Relaxed structures: Pm-3m HoMg(110) on Fm-3m Cu(110)

4 cells of HoMg(110) on 9 of Cu(110), with [001] along [1-1-4]; the film is strained by +0.6% and +0.6% in the plane and −0.1% along its normal. The learned potential PET-MAD placed the film on the substrate, for up to three pairs of terminations. DFT then relaxed up to 6 Å on each side of the interface, with the rest of the substrate held and the rest of the film rigid, and the same atoms of each slab alone.

The interface (90 Cu, 20 Ho and 20 Mg atoms), relaxed in r2SCAN+rVV10:
130
Lattice="2.5239 7.1388 0 -10.0957 3.5694 0 0 0 38.4" pbc="T T F"
Cu -3.782 1.783 7.235
Cu -1.258 1.783 7.235
Cu -8.83 5.352 7.235
Cu -6.306 5.352 7.235
Cu -3.782 5.352 7.235
Cu -1.258 5.352 7.235
Cu 1.266 5.352 7.235
Cu -6.306 8.921 7.235
Cu -3.782 8.921 7.235
Cu -10.092 3.568 8.37
Cu -7.568 3.568 8.37
Cu -5.044 3.568 8.37
Cu -2.52 3.568 8.37
Cu 0.004 3.568 8.37
Cu -7.568 7.137 8.37
Cu -5.044 7.137 8.37
Cu -2.52 7.137 8.37
Cu 0.004 7.137 8.37
Cu -3.781 1.785 9.667
Cu -1.257 1.785 9.667
Cu -8.829 5.354 9.667
Cu -6.305 5.354 9.667
Cu -3.781 5.354 9.667
Cu -1.257 5.354 9.667
Cu 1.267 5.354 9.667
Cu -6.305 8.924 9.667
Cu -3.781 8.924 9.667
Cu -10.094 3.569 10.902
Cu -7.57 3.569 10.902
Cu -5.046 3.569 10.902
Cu -2.523 3.569 10.902
Cu 0.001 3.569 10.902
Cu -7.57 7.139 10.902
Cu -5.046 7.139 10.902
Cu -2.523 7.139 10.902
Cu 0.001 7.139 10.902
Cu -3.786 1.785 12.14
Cu -1.262 1.785 12.14
Cu -8.834 5.354 12.14
Cu -6.31 5.354 12.14
Cu -3.786 5.354 12.14
Cu -1.262 5.354 12.14
Cu 1.262 5.354 12.14
Cu -6.31 8.924 12.14
Cu -3.786 8.923 12.14
Cu -10.091 3.567 13.403
Cu -7.568 3.556 13.412
Cu -5.051 3.566 13.394
Cu -2.522 3.574 13.394
Cu -0.005 3.583 13.412
Cu -7.577 7.141 13.403
Cu -5.049 7.139 13.403
Cu -2.525 7.139 13.414
Cu 0 7.139 13.402
Cu -3.789 1.783 14.658
Cu -1.251 1.788 14.651
Cu -8.835 5.354 14.675
Cu -6.324 5.352 14.652
Cu -3.786 5.356 14.66
Cu -1.27 5.376 14.695
Cu 1.265 5.367 14.672
Cu -6.314 8.912 14.672
Cu -3.78 8.902 14.695
Cu -7.6 3.514 15.915
Cu -10.087 3.574 15.911
Cu -5.073 3.568 15.881
Cu -2.502 3.573 15.881
Cu 0.027 3.626 15.914
Cu -7.583 7.135 15.911
Cu -5.053 7.113 15.906
Cu 0.001 7.164 15.905
Cu -2.526 7.138 15.975
Cu -3.864 1.86 17.136
Cu -1.176 1.905 17.143
Cu -6.394 5.234 17.147
Cu -3.712 5.278 17.143
Cu -8.833 5.353 17.217
Cu 1.278 5.429 17.223
Cu -6.33 8.851 17.223
Cu -1.211 5.409 17.312
Cu -3.841 8.867 17.31
Cu -5.06 6.766 18.324
Cu 0.01 7.521 18.322
Cu -0.093 0.063 18.393
Cu -7.73 3.465 18.419
Cu -2.499 3.538 18.394
Cu -5.075 3.592 18.393
Cu 0.159 3.673 18.414
Cu -7.482 7.078 18.391
Cu -2.523 7.141 18.533
Mg -4.173 1.888 20.172
Mg -3.381 5.251 20.17
Ho -0.209 5.926 20.274
Ho -4.816 8.352 20.284
Ho -1.037 2.302 20.36
Ho -6.518 4.84 20.357
Mg -8.194 7.373 20.756
Mg -6.931 10.476 20.752
Ho -3.758 3.563 23.012
Ho -2.504 7.136 22.966
Mg -1.889 0.808 23.061
Mg -6.917 2.725 23.089
Mg -0.602 4.414 23.088
Mg -5.636 6.311 23.062
Ho -8.813 5.35 23.239
Ho -7.54 8.917 23.317
Mg -4.39 1.779 25.789
Ho -1.235 2.672 25.789
Mg -9.438 3.564 25.789
Ho -6.283 4.456 25.789
Mg -3.128 5.349 25.789
Ho 0.027 6.241 25.789
Mg -8.176 7.133 25.789
Ho -5.021 8.026 25.789
Mg -1.859 0.886 28.424
Mg -6.906 2.671 28.424
Mg -0.597 4.455 28.424
Mg -5.644 6.24 28.424
Ho -3.755 3.562 28.514
Ho -8.802 5.347 28.514
Ho -2.492 7.132 28.514
Ho -7.54 8.917 28.514
Ho -1.23 2.671 31.027
Ho -6.278 4.456 31.027
Ho 0.032 6.241 31.027
Ho -5.016 8.025 31.027
Mg -4.382 1.78 31.191
Mg -9.43 3.565 31.191
Mg -3.12 5.35 31.191
Mg -8.168 7.134 31.191

The strained slab of Pm-3m HoMg(110) alone (20 Ho and 20 Mg atoms), relaxed in r2SCAN+rVV10:
40
Lattice="2.5239 7.1388 0 -10.0957 3.5694 0 0 0 24" pbc="T T F"
Mg -4.379 1.78 6.53
Mg -9.427 3.564 6.53
Mg -3.117 5.349 6.53
Mg -8.165 7.134 6.53
Ho -1.224 2.672 6.88
Ho -6.272 4.457 6.88
Ho 0.038 6.241 6.88
Ho -5.01 8.026 6.88
Ho -3.748 3.564 9.221
Ho -8.796 5.349 9.221
Ho -2.486 7.134 9.221
Ho -7.534 8.918 9.221
Mg -1.855 0.887 9.433
Mg -6.903 2.672 9.433
Mg -0.593 4.457 9.433
Mg -5.641 6.241 9.433
Mg -4.382 1.78 12.002
Ho -1.227 2.673 12.002
Mg -9.43 3.565 12.002
Ho -6.275 4.457 12.002
Mg -3.12 5.35 12.002
Ho 0.035 6.242 12.002
Mg -8.168 7.135 12.002
Ho -5.013 8.027 12.002
Mg -1.851 0.887 14.637
Mg -6.899 2.671 14.637
Mg -0.589 4.456 14.637
Mg -5.637 6.241 14.637
Ho -3.747 3.563 14.727
Ho -8.795 5.348 14.727
Ho -2.485 7.133 14.727
Ho -7.533 8.918 14.727
Ho -1.223 2.672 17.241
Ho -6.27 4.457 17.241
Ho 0.039 6.242 17.241
Ho -5.009 8.026 17.241
Mg -4.375 1.781 17.404
Mg -9.423 3.566 17.404
Mg -3.113 5.351 17.404
Mg -8.161 7.135 17.404
